Relaxed crystal structures

NaBaSeF (P4/nmm), relaxed in r2SCAN+rVV10:
{"group": "P4/nmm", "origin": 2, "cell": {"a": 4.417, "c": 9.763}, "sites": [["Na", "2a", 0.75, 0.25, 0], ["Ba", "2c", 0.25, 0.25, 0.3518], ["Se", "2c", 0.25, 0.25, 0.8137], ["F", "2b", 0.75, 0.25, 0.5]]}

Rb2BaHg2F4 (Cmmm), relaxed in r2SCAN+rVV10:
{"group": "Cmmm", "cell": {"a": 6.85, "b": 11.526, "c": 11.494}, "sites": [["Ba", "4i", 0, 0.3337, 0], ["Rb", "8n", 0, 0.3191, 0.3282], ["F", "4l", 0, 0.5, 0.1513], ["F", "8m", 0.25, 0.25, 0.1452], ["F", "4f", 0.25, 0.25, 0.5], ["Hg", "4k", 0, 0, 0.1267], ["Hg", "4k", 0, 0, 0.3768]]}

Ba3Au2F4 (I4/mmm), relaxed in r2SCAN+rVV10:
{"group": "I4/mmm", "cell": {"a": 4.268, "c": 22.288}, "sites": [["Ba", "2a", 0, 0, 0], ["Ba", "4e", 0, 0, 0.3608], ["Au", "4e", 0, 0, 0.2149], ["F", "8g", 0, 0.5, 0.0701]]}

Ba3Au2F4 (Cmmm), relaxed in r2SCAN+rVV10:
{"group": "Cmmm", "cell": {"a": 4.491, "b": 21.304, "c": 4.247}, "sites": [["Ba", "2a", 0, 0, 0], ["Ba", "4j", 0, 0.3582, 0.5], ["Au", "4i", 0, 0.2125, 0], ["F", "4j", 0, 0.0733, 0.5], ["F", "4i", 0, 0.4306, 0]]}

Cs2BaHg2F4 (C2/m), relaxed in r2SCAN+rVV10:
{"group": "C2/m", "cell": {"a": 7.317, "b": 11.639, "c": 11.636, "beta": 89.46}, "sites": [["Ba", "4g", 0, 0.328, 0], ["Cs", "8j", -0.0103, 0.3206, 0.3262], ["F", "4i", 0.4932, 0, 0.1384], ["F", "8j", 0.2512, 0.2543, 0.1366], ["F", "4f", 0.25, 0.25, 0.5], ["Hg", "4i", 0.0291, 0, 0.133], ["Hg", "4i", 0.9008, 0, 0.3893]]}

Rb2BaHg2F4 (C2/m), relaxed in r2SCAN+rVV10:
{"group": "C2/m", "cell": {"a": 7.272, "b": 11.55, "c": 10.966, "beta": 88.91}, "sites": [["Ba", "4g", 0, 0.3306, 0], ["Rb", "8j", -0.0088, 0.308, 0.3279], ["F", "4i", 0.496, 0, 0.1523], ["F", "8j", 0.2485, 0.2525, 0.1438], ["F", "4f", 0.25, 0.25, 0.5], ["Hg", "4i", -0.0101, 0, 0.15], ["Hg", "4i", 0.8309, 0, 0.4274]]}

Cs2BaHg2F4 (C2/m), relaxed in r2SCAN+rVV10:
{"group": "C2/m", "cell": {"a": 11.812, "b": 7.021, "c": 11.828, "beta": 82.96}, "sites": [["Ba", "4i", 0.3315, 0, 0.0021], ["Cs", "4i", 0.2935, 0, 0.3183], ["Cs", "4i", 0.6382, 0, 0.333], ["F", "4i", 0.4869, 0, 0.1391], ["F", "8j", 0.2303, 0.2547, 0.1385], ["F", "4f", 0.25, 0.25, 0.5], ["Hg", "4i", -0.0244, 0, 0.1333], ["Hg", "4i", 0.9356, 0, 0.3988]]}

Cs2BaHg2F4 (P-1), relaxed in r2SCAN+rVV10:
{"group": "P-1", "cell": {"a": 6.782, "b": 6.984, "c": 11.806, "alpha": 84.22, "beta": 84.06, "gamma": 61.58}, "sites": [["Ba", "2i", 0.3353, 0.3276, 0.002], ["Cs", "2i", 0.2988, 0.29, 0.3185], ["Cs", "2i", 0.6353, 0.6451, 0.3327], ["F", "2i", 0.4812, 0.4934, 0.1388], ["F", "2i", 0.9754, 0.4931, 0.1383], ["F", "2i", 0.4777, 0.9777, 0.1383], ["F", "1g", 0, 0.5, 0.5], ["F", "1f", 0.5, 0, 0.5], ["Hg", "2i", 0.9629, -0.0068, 0.1336], ["Hg", "2i", -0.0371, 0.9116, 0.3985]]}
